Relaxed structures from a DFT study of Ti substituting for Si at the (110) twin boundary in MnP-type NiSi

They can include metastable forms and reference structures, such as a clean host or a free molecule. Learned potentials proposed many of the starting structures, and made any amorphous part.

A periodic cell (Ni48Si47Ti), relaxed in r2SCAN:
96
Lattice="10.2221 0 0 0 10.034 0 0 0 11.1379" pbc="T T T"
Si 0.921 4.204 0.417
Si 0.923 7.503 0.418
Si 6.05 0.836 0.47
Si 6.023 4.18 0.453
Si 6.022 7.527 0.452
Ti 0.857 0.835 0.752
Ni 2.563 2.616 1.021
Ni 2.53 5.853 1.043
Ni 7.602 5.854 1.042
Ni 2.565 9.094 1.022
Ni 7.62 2.535 1.056
Ni 7.62 9.171 1.056
Ni 5.084 2.514 1.724
Ni 5.081 5.854 1.734
Ni 10.188 5.854 1.723
Ni 5.084 9.193 1.723
Ni 10.102 2.718 1.774
Ni 10.101 8.988 1.773
Si 3.426 0.838 2.216
Si 8.59 0.836 2.291
Si 3.499 4.208 2.34
Si 3.498 7.499 2.339
Si 8.518 4.246 2.368
Si 8.517 7.461 2.368
Si 1.626 2.533 3.195
Si 6.752 2.494 3.245
Si 1.626 9.175 3.195
Si 6.752 9.213 3.245
Si 1.66 5.854 3.252
Si 6.732 5.854 3.281
Ni 0.069 0.837 3.76
Ni 5.11 0.837 3.801
Ni 0.03 4.24 3.865
Ni 5.157 4.17 3.853
Ni 0.03 7.469 3.864
Ni 5.157 7.538 3.853
Ni 2.582 0.837 4.469
Ni 7.724 0.836 4.499
Ni 2.598 4.162 4.515
Ni 7.694 4.169 4.539
Ni 2.598 7.546 4.516
Ni 7.694 7.539 4.539
Si 4.188 2.491 5.105
Si 9.328 2.51 5.081
Si 4.194 5.854 5.099
Si 9.291 5.854 5.146
Si 4.188 9.217 5.105
Si 9.328 9.198 5.081
Si 0.915 0.837 5.998
Si 6.023 0.836 5.999
Si 0.919 4.186 6.039
Si 0.918 7.522 6.038
Si 6.019 4.17 6.051
Si 6.018 7.537 6.05
Ni 2.512 2.492 6.631
Ni 7.64 2.488 6.608
Ni 2.523 5.854 6.613
Ni 7.609 5.855 6.626
Ni 2.512 9.216 6.631
Ni 7.641 9.218 6.608
Ni 5.075 2.49 7.297
Ni 10.195 2.501 7.295
Ni 5.071 5.854 7.3
Ni 10.18 5.854 7.304
Ni 5.075 9.217 7.298
Ni 10.195 9.206 7.295
Si 3.466 0.837 7.912
Si 8.605 0.837 7.901
Si 3.475 4.17 7.876
Si 8.578 4.176 7.87
Si 3.476 7.538 7.876
Si 8.578 7.533 7.872
Si 6.768 2.491 8.804
Si 1.662 5.854 8.789
Si 6.757 5.854 8.814
Si 6.768 9.215 8.804
Si 1.626 2.497 8.86
Si 1.625 9.211 8.861
Ni 5.165 0.837 9.401
Ni 0.04 4.228 9.376
Ni 5.163 4.174 9.39
Ni 0.041 7.48 9.375
Ni 5.162 7.534 9.39
Ni 0.051 0.838 9.456
Ni 2.611 0.838 10.132
Ni 7.733 0.836 10.094
Ni 2.615 4.199 10.064
Ni 7.707 4.167 10.072
Ni 2.615 7.509 10.064
Ni 7.707 7.54 10.073
Si 4.224 2.508 10.662
Si 9.323 2.554 10.668
Si 4.227 5.854 10.665
Si 9.283 5.854 10.669
Si 4.224 9.2 10.661
Si 9.323 9.153 10.666

A periodic cell (Ni72Si71Ti), relaxed in r2SCAN with the first 24 atoms held:
144
Lattice="5.5689 6.1081 0 -5.5689 6.1081 0 0 0 25.0817" pbc="T T T"
Ni -0.311 5.533 0.007
Ni -0.311 11.641 0.007
Si -0.963 3.313 0.412
Si -0.963 9.421 0.412
Si -1.763 7.01 0.972
Si 3.806 7.011 0.972
Ni 0.387 1.621 1.335
Ni -2.457 4.832 1.305
Ni 3.112 4.832 1.305
Ni 0.387 7.729 1.335
Si -4.619 5.471 1.932
Si 0.95 5.47 1.932
Si -1.834 2.417 23.15
Si -1.834 8.524 23.15
Ni -2.398 4.675 23.747
Ni 3.171 4.675 23.747
Ni 0.327 1.778 23.777
Ni 0.327 7.886 23.777
Si 1.022 3.957 24.109
Si 1.022 10.065 24.109
Si -3.747 6.367 24.67
Si 1.822 6.367 24.67
Ni -3.096 8.587 25.075
Ni 2.473 8.587 25.075
Si 1.888 3.084 2.234
Si 1.893 9.191 2.239
Ni -0.347 3.765 2.732
Ni -0.342 9.868 2.731
Ni -3.111 6.902 2.86
Ni 2.458 6.903 2.864
Si -0.903 1.54 3.273
Si -0.903 7.643 3.27
Si -1.849 5.172 3.636
Si 3.725 5.171 3.624
Ni -2.436 2.946 4.2
Ni -5.218 5.931 4.156
Ni 0.346 5.926 4.163
Ni -2.437 9.055 4.188
Si 0.945 3.668 4.646
Si 0.951 9.783 4.648
Si 1.862 7.349 5.089
Si -3.707 7.35 5.087
Ni -0.336 1.974 5.534
Ni -0.333 8.082 5.525
Ni -3.116 5.094 5.58
Ni 2.452 5.094 5.56
Si -0.921 5.815 6.078
Si 4.652 5.804 6.057
Si -1.852 9.486 6.446
Si -1.86 3.375 6.473
Ni 0.337 4.095 6.948
Ni 0.354 10.199 6.947
Ni -2.434 7.219 7
Ni 3.143 7.212 6.996
Si 0.947 1.852 7.441
Si 0.944 7.953 7.441
Si 1.831 5.52 7.841
Si -3.717 5.512 7.875
Ni -0.334 6.26 8.343
Ni 5.252 6.251 8.312
Ni 2.456 3.275 8.354
Ni 2.458 9.36 8.404
Si -0.914 4.054 8.916
Si -0.933 10.129 8.864
Si 3.779 7.676 9.238
Si -1.88 7.669 9.258
Ni 0.311 8.417 9.649
Ni 0.4 2.355 9.666
Ni 3.16 5.466 9.69
Ni -2.448 5.453 9.787
Si -4.729 6.136 10.317
Si 0.961 6.119 10.289
Si 1.962 3.773 10.647
Si 1.796 9.911 10.601
Ni 2.397 7.731 11.037
Ni -0.274 4.354 11.24
Ni -3.148 7.549 11.197
Ni -0.371 10.433 11.212
Si -0.975 2.185 11.539
Si -0.995 8.254 11.57
Si -1.801 5.85 12.116
Ti 3.566 5.952 12.193
Ni 0.343 0.582 12.546
Ni -2.481 3.642 12.52
Ni 0.385 6.677 12.504
Ni 3.096 3.532 12.623
Si 0.963 2.746 12.992
Si 0.974 8.903 12.968
Si -3.8 5.202 13.521
Si 1.663 5.118 13.557
Ni -0.377 10.56 13.845
Ni -0.431 4.445 13.889
Ni -3.066 7.354 13.851
Ni 2.399 7.424 13.958
Si -0.898 6.71 14.463
Si 4.621 6.747 14.452
Si -1.917 3.025 14.807
Si -1.857 9.096 14.818
Ni 0.323 2.327 15.31
Ni 3.107 5.286 15.332
Ni 0.349 8.444 15.309
Ni -2.449 5.321 15.411
Si 0.876 4.555 15.838
Si 0.898 10.681 15.811
Si -3.716 7.042 16.181
Si 1.851 7.01 16.224
Ni 2.432 3.159 16.745
Ni -0.35 6.293 16.726
Ni 5.215 6.293 16.691
Ni 2.425 9.266 16.754
Si -0.955 2.439 17.221
Si -0.949 8.55 17.219
Si -1.87 4.872 17.638
Si 3.696 4.886 17.604
Ni 0.331 4.142 18.094
Ni -2.457 7.13 18.135
Ni 0.332 10.254 18.077
Ni 3.116 7.135 18.158
Si -4.66 6.416 18.613
Si 0.919 6.416 18.628
Si 1.853 2.742 19.015
Si 1.846 8.858 19.02
Ni -0.343 2.029 19.515
Ni 2.441 5.012 19.543
Ni -0.345 8.135 19.51
Ni -3.137 5.016 19.55
Si -0.94 4.288 19.998
Si -0.933 10.395 19.988
Si -1.852 6.715 20.434
Si 3.721 6.711 20.441
Ni -2.447 2.866 20.923
Ni -5.23 5.995 20.884
Ni 0.338 5.992 20.886
Ni -2.442 8.974 20.918
Si 0.932 2.113 21.452
Si 0.927 8.22 21.452
Si -3.694 4.589 21.811
Si 1.88 4.588 21.808
Ni -0.331 3.846 22.218
Ni -0.332 9.955 22.219
Ni -3.133 6.815 22.353
Ni 2.434 6.816 22.353
Si -0.896 6.135 22.846
Si 4.673 6.136 22.845

A periodic cell (Ni72Si71Ti), relaxed in r2SCAN with the first 24 atoms held:
144
Lattice="5.5689 6.1081 0 -5.5689 6.1081 0 0 0 25.0817" pbc="T T T"
Ni -0.311 5.533 0.007
Ni -0.311 11.641 0.007
Si -0.963 3.313 0.412
Si -0.963 9.421 0.412
Si -1.763 7.01 0.972
Si 3.806 7.011 0.972
Ni 0.387 1.621 1.335
Ni -2.457 4.832 1.305
Ni 3.112 4.832 1.305
Ni 0.387 7.729 1.335
Si -4.619 5.471 1.932
Si 0.95 5.47 1.932
Si -1.834 2.417 23.15
Si -1.834 8.524 23.15
Ni -2.398 4.675 23.747
Ni 3.171 4.675 23.747
Ni 0.327 1.778 23.777
Ni 0.327 7.886 23.777
Si 1.022 3.957 24.109
Si 1.022 10.065 24.109
Si -3.747 6.367 24.67
Si 1.822 6.367 24.67
Ni -3.096 8.587 25.075
Ni 2.473 8.587 25.075
Si 1.883 3.088 2.231
Si 1.886 9.194 2.239
Ni -0.354 3.769 2.727
Ni -0.35 9.875 2.734
Ni -3.117 6.907 2.852
Ni 2.45 6.907 2.866
Si -0.916 1.546 3.27
Si -0.905 7.647 3.27
Si -1.857 5.177 3.634
Si 3.712 5.176 3.632
Ni -2.447 2.955 4.198
Ni -5.234 5.937 4.157
Ni 0.342 5.935 4.168
Ni -2.442 9.061 4.181
Si 0.94 3.672 4.633
Si 0.94 9.788 4.651
Si -3.723 7.359 5.071
Si 1.859 7.359 5.107
Ni -0.357 1.981 5.527
Ni -0.337 8.092 5.529
Ni -3.133 5.102 5.579
Ni 2.433 5.104 5.574
Si -0.949 5.833 6.061
Si 4.629 5.827 6.067
Si -1.845 9.502 6.423
Si -1.868 3.382 6.46
Ni 0.311 4.118 6.915
Ni -2.456 7.241 6.964
Ni 3.111 7.215 7.044
Ni 0.33 10.226 6.955
Si 0.925 1.864 7.426
Si 0.913 7.997 7.473
Si -3.724 5.549 7.87
Si 1.757 5.542 7.859
Ni 2.412 3.308 8.263
Ni -0.417 6.32 8.325
Ni 5.25 6.279 8.305
Ni 2.45 9.417 8.369
Si -0.993 10.158 8.888
Si -0.831 4.074 8.956
Si 3.776 7.791 9.242
Si -2.028 7.689 9.292
Ni 3.148 5.65 9.626
Ni 0.413 2.297 9.695
Ni 0.257 8.396 9.705
Ni -2.466 5.395 9.792
Si 0.89 6.124 10.238
Si -4.724 6.067 10.287
Si 1.793 9.814 10.611
Ti 2.239 3.775 10.699
Ni 2.407 7.594 11.175
Ni -0.431 10.426 11.207
Ni -0.194 4.325 11.268
Ni -3.225 7.435 11.277
Si -0.985 2.16 11.562
Si -1.118 8.269 11.618
Si -1.801 5.792 12.091
Si 3.706 5.874 12.105
Ni -2.468 3.618 12.527
Ni 0.294 6.695 12.502
Ni 0.281 0.526 12.556
Ni 3.179 3.678 12.843
Si 0.987 2.751 12.93
Si 0.961 8.898 12.944
Si -3.77 5.213 13.523
Si 1.688 5.204 13.472
Ni 2.442 7.361 13.823
Ni -0.413 4.465 13.88
Ni -3.073 7.38 13.877
Ni -0.302 10.573 13.943
Si -0.903 6.717 14.478
Si 4.608 6.721 14.46
Si -1.902 2.993 14.777
Si -1.808 9.072 14.902
Ni 0.342 2.32 15.26
Ni 3.107 5.243 15.321
Ni 0.394 8.429 15.308
Ni -2.426 5.302 15.415
Si 0.9 4.538 15.812
Si 0.957 10.668 15.845
Si -3.703 7.037 16.172
Si 1.891 6.994 16.175
Ni -0.324 6.266 16.718
Ni 5.232 6.268 16.689
Ni 2.444 3.149 16.776
Ni 2.464 9.244 16.753
Si -0.924 2.418 17.193
Si -0.917 8.524 17.226
Si -1.845 4.853 17.641
Si 3.716 4.869 17.607
Ni 0.349 4.124 18.086
Ni -2.443 7.11 18.131
Ni 3.137 7.116 18.136
Ni 0.353 10.237 18.09
Si -4.644 6.399 18.611
Si 0.941 6.401 18.615
Si 1.864 2.721 19.021
Si 1.874 8.839 19.014
Ni -0.331 2.015 19.502
Ni 2.456 4.996 19.537
Ni -0.327 8.12 19.505
Ni -3.119 5.005 19.552
Si -0.919 4.275 19.995
Si -0.92 10.381 19.993
Si -1.839 6.707 20.433
Si 3.728 6.704 20.432
Ni -2.434 2.859 20.921
Ni -5.222 5.987 20.883
Ni 0.351 5.987 20.88
Ni -2.434 8.966 20.921
Si 0.934 2.106 21.449
Si 0.936 8.214 21.451
Si -3.686 4.581 21.81
Si 1.886 4.582 21.806
Ni -0.324 3.842 22.22
Ni -0.325 9.95 22.222
Ni -3.128 6.81 22.35
Ni 2.442 6.81 22.35
Si -0.89 6.133 22.842
Si 4.676 6.134 22.842

A periodic cell (Ni72Si71Ti), relaxed in r2SCAN with the first 24 atoms held:
144
Lattice="5.5689 6.1081 0 -5.5689 6.1081 0 0 0 25.0817" pbc="T T T"
Ni -0.311 5.533 0.007
Ni -0.311 11.641 0.007
Si -0.963 3.313 0.412
Si -0.963 9.421 0.412
Si -1.763 7.01 0.972
Si 3.806 7.011 0.972
Ni 0.387 1.621 1.335
Ni -2.457 4.832 1.305
Ni 3.112 4.832 1.305
Ni 0.387 7.729 1.335
Si -4.619 5.471 1.932
Si 0.95 5.47 1.932
Si -1.834 2.417 23.15
Si -1.834 8.524 23.15
Ni -2.398 4.675 23.747
Ni 3.171 4.675 23.747
Ni 0.327 1.778 23.777
Ni 0.327 7.886 23.777
Si 1.022 3.957 24.109
Si 1.022 10.065 24.109
Si -3.747 6.367 24.67
Si 1.822 6.367 24.67
Ni -3.096 8.587 25.075
Ni 2.473 8.587 25.075
Si 1.888 3.087 2.244
Si 1.881 9.196 2.241
Ni -0.351 3.766 2.728
Ni -0.35 9.877 2.738
Ni -3.12 6.915 2.852
Ni 2.453 6.908 2.855
Si -0.912 1.543 3.268
Si -0.912 7.662 3.275
Si -1.865 5.176 3.62
Si 3.716 5.179 3.633
Ni 0.346 5.944 4.132
Ni -2.45 2.954 4.195
Ni -5.232 5.929 4.157
Ni -2.44 9.063 4.212
Si 0.943 3.689 4.644
Si 0.925 9.78 4.665
Si -3.74 7.362 5.072
Si 1.851 7.358 5.076
Ni -0.348 1.987 5.516
Ni -3.144 5.096 5.574
Ni 2.452 5.109 5.577
Ni -0.342 8.084 5.563
Si -0.973 5.805 5.976
Si 4.661 5.821 6.081
Si -1.846 3.402 6.457
Si -1.862 9.51 6.484
Ni 0.34 4.118 6.919
Ni -2.472 7.251 6.949
Ni 3.155 7.251 6.963
Ni 0.343 10.217 7
Si 0.921 1.879 7.447
Si 0.99 7.975 7.443
Si -3.709 5.565 7.896
Si 1.843 5.558 7.858
Ni -0.383 6.293 8.125
Ni 5.223 6.279 8.348
Ni 2.435 3.286 8.4
Ni 2.48 9.43 8.372
Si -0.895 4.028 8.89
Si -0.984 10.216 8.915
Si -1.82 7.68 9.227
Si 3.642 7.66 9.266
Ni 0.376 8.553 9.586
Ni 0.315 2.273 9.695
Ni -2.339 5.473 9.819
Ni 3.035 5.465 9.82
Si -4.624 6.127 10.298
Ti 0.524 6.147 10.291
Si 1.829 3.719 10.643
Si 1.885 9.872 10.632
Ni -3.105 7.576 11.199
Ni 2.339 7.588 11.222
Ni -0.3 10.499 11.239
Ni -0.324 4.168 11.352
Si -0.904 8.28 11.515
Si -1.061 2.068 11.597
Si -1.741 5.846 12.141
Si 3.698 5.837 12.105
Ni 0.305 0.535 12.545
Ni 3.134 3.6 12.544
Ni -2.469 3.615 12.581
Ni 0.356 6.75 12.706
Si 0.969 2.769 12.942
Si 0.993 8.941 12.979
Si -3.797 5.201 13.52
Si 1.791 5.181 13.531
Ni -0.372 4.494 13.888
Ni -3.115 7.369 13.852
Ni 2.499 7.377 13.869
Ni -0.384 10.598 13.904
Si -0.996 6.728 14.53
Si 4.641 6.741 14.478
Si -1.865 3.021 14.804
Si -1.899 9.133 14.793
Ni 0.346 8.415 15.239
Ni 0.361 2.343 15.292
Ni -2.465 5.296 15.432
Ni 3.126 5.318 15.427
Si 0.917 4.572 15.831
Si 0.899 10.65 15.828
Si -3.712 7.041 16.194
Si 1.852 7.038 16.189
Ni -0.344 6.284 16.738
Ni 5.234 6.283 16.713
Ni 2.445 9.259 16.749
Ni 2.446 3.161 16.759
Si -0.932 2.429 17.205
Si -0.93 8.542 17.187
Si 3.724 4.864 17.643
Si -1.857 4.86 17.651
Ni 0.343 4.133 18.085
Ni -2.444 7.127 18.137
Ni 3.127 7.123 18.132
Ni 0.348 10.245 18.088
Si -4.641 6.408 18.625
Si 0.933 6.407 18.63
Si 1.861 2.736 19.017
Si 1.866 8.846 19.012
Ni -0.334 2.021 19.507
Ni -0.332 8.126 19.497
Ni -3.123 5.011 19.559
Ni 2.449 5.008 19.551
Si -0.922 4.28 20
Si -0.92 10.387 19.998
Si -1.838 6.712 20.435
Si 3.728 6.711 20.434
Ni -2.438 2.861 20.922
Ni -5.223 5.991 20.889
Ni 0.347 5.992 20.89
Ni -2.436 8.969 20.918
Si 0.932 8.218 21.447
Si 0.934 2.11 21.45
Si -3.689 4.583 21.813
Si 1.884 4.584 21.809
Ni -0.326 3.843 22.222
Ni -0.328 9.952 22.222
Ni -3.129 6.812 22.35
Ni 2.439 6.813 22.351
Si -0.894 6.136 22.846
Si 4.675 6.135 22.846

A periodic cell (Ni72Si71Ti), relaxed in r2SCAN with the first 24 atoms held:
144
Lattice="5.5689 6.1081 0 -5.5689 6.1081 0 0 0 25.0817" pbc="T T T"
Ni -0.311 5.533 0.007
Ni -0.311 11.641 0.007
Si -0.963 3.313 0.412
Si -0.963 9.421 0.412
Si -1.763 7.01 0.972
Si 3.806 7.011 0.972
Ni 0.387 1.621 1.335
Ni -2.457 4.832 1.305
Ni 3.112 4.832 1.305
Ni 0.387 7.729 1.335
Si -4.619 5.471 1.932
Si 0.95 5.47 1.932
Si -1.834 2.417 23.15
Si -1.834 8.524 23.15
Ni -2.398 4.675 23.747
Ni 3.171 4.675 23.747
Ni 0.327 1.778 23.777
Ni 0.327 7.886 23.777
Si 1.022 3.957 24.109
Si 1.022 10.065 24.109
Si -3.747 6.367 24.67
Si 1.822 6.367 24.67
Ni -3.096 8.587 25.075
Ni 2.473 8.587 25.075
Si 1.894 3.083 2.241
Si 1.889 9.191 2.236
Ni -0.342 3.761 2.724
Ni -0.35 9.871 2.736
Ni -3.115 6.906 2.846
Ni 2.457 6.902 2.862
Si -0.905 1.535 3.276
Si -0.904 7.637 3.263
Si -1.849 5.169 3.615
Si 3.711 5.17 3.649
Ni -2.437 2.942 4.194
Ni -5.233 5.921 4.161
Ni 0.357 5.92 4.159
Ni -2.432 9.051 4.204
Si 0.952 3.669 4.642
Si 0.954 9.784 4.639
Si -3.736 7.347 5.051
Si 1.86 7.342 5.09
Ni -0.336 1.974 5.54
Ni -3.116 5.093 5.54
Ni -0.322 8.092 5.505
Ni 2.457 5.081 5.614
Si -0.931 5.811 6.044
Si 4.657 5.834 6.096
Si -1.87 3.382 6.451
Si -1.798 9.496 6.468
Ni 0.317 4.112 6.902
Ni -2.413 7.246 6.879
Ni 0.392 10.249 6.946
Ni 3.115 7.228 7
Si 0.984 1.848 7.448
Si 0.858 7.959 7.47
Si -3.592 5.52 7.892
Si 1.778 5.598 7.878
Ni 2.403 3.435 8.266
Ni -0.414 6.211 8.332
Ni 5.292 6.212 8.362
Ni 2.46 9.3 8.37
Si -0.862 3.923 8.872
Si -0.937 10.107 8.872
Ti -2.274 7.615 9.323
Si 3.735 7.606 9.27
Ni 0.432 2.208 9.688
Ni 0.239 8.343 9.685
Ni -2.375 5.223 9.825
Ni 3.115 5.423 9.793
Si -4.552 6.084 10.347
Si 0.839 6.092 10.305
Si 1.867 3.696 10.627
Si 1.795 9.741 10.593
Ni -0.293 4.288 11.234
Ni 2.384 7.535 11.208
Ni -0.33 10.448 11.207
Ni -3.248 7.615 11.528
Si -1.021 2.133 11.572
Si -1.045 8.266 11.606
Si -1.78 5.854 12.035
Si 3.741 5.856 12.107
Ni -2.459 3.661 12.511
Ni 0.271 0.568 12.6
Ni 3.11 3.69 12.593
Ni 0.306 6.718 12.6
Si 0.959 8.953 12.944
Si 0.938 2.838 13.011
Si -3.756 5.276 13.501
Si 1.771 5.26 13.543
Ni -0.387 4.541 13.898
Ni 2.444 7.441 13.877
Ni -0.358 10.645 13.899
Ni -3.162 7.471 14.017
Si -0.977 6.794 14.492
Si 4.605 6.802 14.499
Si -1.899 3.082 14.786
Si -1.865 9.2 14.817
Ni 0.322 2.407 15.325
Ni 0.345 8.505 15.279
Ni -2.466 5.36 15.431
Ni 3.11 5.368 15.434
Si 0.9 4.628 15.838
Si 0.902 10.73 15.831
Si -3.75 7.084 16.238
Si 1.835 7.096 16.195
Ni -0.355 6.335 16.731
Ni 5.211 6.33 16.731
Ni 2.435 3.209 16.759
Ni 2.429 9.32 16.752
Si -0.964 2.481 17.22
Si -0.943 8.587 17.209
Si -1.864 4.91 17.651
Si 3.71 4.904 17.653
Ni 0.334 4.171 18.092
Ni -2.45 7.167 18.147
Ni 3.112 7.161 18.138
Ni 0.336 10.283 18.099
Si -4.65 6.442 18.636
Si 0.921 6.44 18.629
Si 1.85 2.77 19.021
Si 1.852 8.88 19.016
Ni -0.345 2.05 19.515
Ni -0.342 8.156 19.509
Ni -3.133 5.039 19.563
Ni 2.436 5.036 19.558
Si -0.937 4.306 20
Si -0.936 10.412 20.005
Si -1.843 6.734 20.441
Si 3.722 6.733 20.438
Ni -2.445 2.88 20.923
Ni -5.23 6.008 20.893
Ni 0.341 6.008 20.89
Ni -2.443 8.988 20.924
Si 0.932 2.124 21.455
Si 0.93 8.232 21.45
Si -3.697 4.596 21.815
Si 1.874 4.597 21.814
Ni -0.333 3.854 22.222
Ni -0.334 9.962 22.225
Ni -3.136 6.821 22.354
Ni 2.432 6.822 22.352
Si -0.899 6.141 22.847
Si 4.668 6.141 22.848

A periodic cell (Ni72Si71Ti), relaxed in r2SCAN with the first 24 atoms held:
144
Lattice="5.5689 6.1081 0 -5.5689 6.1081 0 0 0 25.0817" pbc="T T T"
Ni -0.311 5.533 0.007
Ni -0.311 11.641 0.007
Si -0.963 3.313 0.412
Si -0.963 9.421 0.412
Si -1.763 7.01 0.972
Si 3.806 7.011 0.972
Ni 0.387 1.621 1.335
Ni -2.457 4.832 1.305
Ni 3.112 4.832 1.305
Ni 0.387 7.729 1.335
Si -4.619 5.471 1.932
Si 0.95 5.47 1.932
Si -1.834 2.417 23.15
Si -1.834 8.524 23.15
Ni -2.398 4.675 23.747
Ni 3.171 4.675 23.747
Ni 0.327 1.778 23.777
Ni 0.327 7.886 23.777
Si 1.022 3.957 24.109
Si 1.022 10.065 24.109
Si -3.747 6.367 24.67
Si 1.822 6.367 24.67
Ni -3.096 8.587 25.075
Ni 2.473 8.587 25.075
Si 1.879 3.09 2.233
Si 1.882 9.197 2.236
Ni -0.357 3.773 2.728
Ni -0.353 9.878 2.736
Ni -3.121 6.909 2.859
Ni 2.45 6.909 2.858
Si -0.914 1.548 3.266
Si -0.916 7.65 3.261
Si -1.863 5.18 3.64
Si 3.712 5.181 3.636
Ni -2.449 2.96 4.191
Ni -5.235 5.938 4.16
Ni 0.333 5.934 4.162
Ni -2.451 9.066 4.183
Si 0.932 3.682 4.644
Si 0.935 9.8 4.656
Si -3.731 7.364 5.08
Si 1.853 7.358 5.074
Ni -0.358 1.983 5.518
Ni -0.356 8.102 5.501
Ni -3.14 5.108 5.589
Ni 2.437 5.102 5.578
Si -0.945 5.838 6.072
Si 4.643 5.816 6.078
Si -1.869 9.497 6.443
Si -1.862 3.395 6.455
Ni 0.315 4.121 6.932
Ni -2.47 7.235 6.989
Ni 3.124 7.224 6.991
Ni 0.318 10.207 6.988
Si 0.894 1.854 7.431
Si 0.948 7.953 7.375
Si -3.737 5.541 7.906
Si 1.798 5.558 7.876
Ni 2.379 3.319 8.311
Ni -0.371 6.281 8.338
Ni 5.197 6.266 8.354
Ni 2.439 9.414 8.35
Si -0.955 4.061 8.893
Si -1.036 10.168 8.883
Si -1.957 7.694 9.219
Si 3.659 7.709 9.264
Ni 0.31 8.485 9.49
Ni 0.316 2.332 9.645
Ni 3.063 5.504 9.796
Ni -2.454 5.442 9.854
Si -4.66 6.174 10.28
Si 0.849 6.155 10.315
Si 1.871 3.709 10.593
Si 1.729 9.839 10.63
Ni -0.449 10.654 11.094
Ni -0.3 4.35 11.235
Ni -3.169 7.587 11.193
Ni 2.342 7.614 11.234
Si -1.008 2.183 11.548
Ti -0.817 8.291 11.547
Si -1.794 5.88 12.17
Si 3.689 5.924 12.179
Ni 0.302 0.588 12.547
Ni -2.439 3.682 12.497
Ni 3.106 3.669 12.514
Ni 0.38 6.549 12.646
Si 1.005 2.784 12.935
Si 1.11 8.847 13.056
Si -3.802 5.202 13.5
Si 1.792 5.121 13.594
Ni -3.054 7.363 13.806
Ni -0.345 10.52 13.811
Ni -0.366 4.43 13.909
Ni 2.511 7.303 13.919
Si -0.914 6.723 14.479
Si 4.667 6.677 14.494
Si -1.86 9.114 14.748
Si -1.871 2.988 14.776
Ni 0.376 2.307 15.261
Ni 0.382 8.419 15.311
Ni -2.434 5.295 15.393
Ni 3.148 5.267 15.443
Si 0.921 10.656 15.794
Si 0.911 4.528 15.852
Si -3.686 7.023 16.165
Si 1.877 7.004 16.212
Ni 2.47 3.133 16.74
Ni -0.327 6.269 16.718
Ni 5.253 6.268 16.718
Ni 2.467 9.255 16.741
Si -0.915 2.418 17.195
Si -0.922 8.528 17.2
Si -1.843 4.851 17.633
Si 3.734 4.849 17.651
Ni 0.358 4.124 18.093
Ni -2.431 7.111 18.124
Ni 3.144 7.113 18.141
Ni 0.362 10.233 18.072
Si -4.628 6.401 18.621
Si 0.94 6.396 18.63
Si 1.88 2.727 19.008
Si 1.879 8.837 19.007
Ni -0.322 2.012 19.503
Ni -3.111 5.002 19.547
Ni -0.32 8.122 19.502
Ni 2.461 5 19.559
Si -0.915 4.274 19.996
Si -0.906 10.38 19.991
Si -1.833 6.707 20.428
Si 3.739 6.706 20.437
Ni -2.43 2.857 20.919
Ni -5.214 5.986 20.887
Ni 0.353 5.985 20.89
Ni -2.427 8.964 20.918
Si 0.941 2.106 21.448
Si 0.941 8.213 21.449
Si -3.68 4.579 21.808
Si 1.889 4.577 21.811
Ni -0.322 3.839 22.22
Ni -0.321 9.948 22.219
Ni -3.123 6.808 22.349
Ni 2.444 6.808 22.351
Si -0.89 6.133 22.844
Si 4.68 6.132 22.845
